Relaxed structures: In0.3125Ga0.6875As/GaAs on In0.3125Ga0.6875As(001)

Each layer is strained to the substrate's lattice, and an alloy is one quasirandom cell.

A superlattice of the two layers (As48Ga39In9), relaxed in r2SCAN:
96
Lattice="8.184 0 0 0 8.184 0 0 0 33.9535" pbc="T T T"
In 0.029 4.107 0.79
Ga 4.059 4.114 0.792
In 0.035 8.167 0.782
In 4.058 8.172 0.788
As 6.043 4.181 2.223
As 2.134 4.09 2.344
As 6.141 8.095 2.311
As 2.045 0.006 2.432
In 6.124 2.068 3.743
Ga 6.121 6.119 3.708
Ga 2.064 2.064 3.78
Ga 2.06 6.123 3.761
As 4.116 6.135 5.13
As 8.159 6.119 5.109
As 4.011 2.046 5.25
As 0.083 2.056 5.226
Ga 8.179 4.123 6.55
Ga 8.179 8.146 6.55
Ga 4.097 4.126 6.551
Ga 4.096 8.147 6.552
As 6.136 4.091 7.945
As 2.047 4.191 7.883
As 2.057 8.081 7.905
As 6.122 0 7.966
Ga 2.062 6.121 9.344
Ga 6.122 6.123 9.349
In 2.066 2.058 9.367
Ga 6.118 2.062 9.363
As 0.013 6.136 10.671
As 8.085 2.041 10.793
As 4.078 6.054 10.757
As 4.19 2.143 10.88
In 0.007 4.132 12.316
Ga 4.096 4.14 12.307
In 0.007 8.139 12.321
In 4.092 8.15 12.314
As 2.145 4.097 13.828
As 6.044 4.216 13.781
As 2.053 0.004 13.928
As 6.14 8.066 13.883
Ga 2.073 2.071 15.267
In 6.124 2.075 15.256
Ga 2.069 6.12 15.262
Ga 6.12 6.115 15.307
As 0.014 6.112 16.649
As 0.098 2.069 16.713
As 4.082 6.133 16.692
As 4.005 2.052 16.756
Ga 0.026 8.169 18.038
Ga 0.026 4.105 18.081
Ga 4.071 4.106 18.094
Ga 4.072 8.17 18.083
As 6.15 -0.001 19.417
As 6.143 4.092 19.434
As 2.045 4.109 19.485
As 2.039 8.166 19.466
Ga 2.043 2.042 20.827
Ga 6.143 2.043 20.807
Ga 6.143 6.141 20.809
Ga 2.044 6.141 20.857
As 4.097 2.043 22.193
As 8.18 2.044 22.198
As 4.104 6.14 22.204
As 8.175 6.139 22.209
Ga 4.097 0.001 23.576
Ga 8.18 0.001 23.576
Ga 4.096 4.09 23.576
Ga 8.18 4.09 23.577
As 2.045 0 24.947
As 6.139 0.001 24.953
As 2.044 4.091 24.952
As 6.141 4.09 24.958
Ga 2.042 2.042 26.328
Ga 6.141 2.042 26.329
Ga 2.043 6.141 26.33
Ga 6.141 6.141 26.33
As 4.094 2.043 27.692
As 8.181 2.035 27.711
As 4.093 6.141 27.697
As 8.182 6.148 27.716
Ga 4.094 0.003 29.07
Ga 8.179 0.003 29.117
Ga 4.094 4.089 29.06
Ga 8.179 4.089 29.069
As 2.049 4.083 30.423
As 6.131 4.09 30.443
As 2.07 0.008 30.467
As 6.11 0.003 30.486
Ga 2.064 2.067 31.836
Ga 2.063 6.117 31.798
Ga 6.112 6.118 31.843
Ga 6.112 2.067 31.851
As 0.019 6.134 33.132
As 0.003 2.049 33.166
As 4.061 6.047 33.229
As 4.08 2.143 33.265
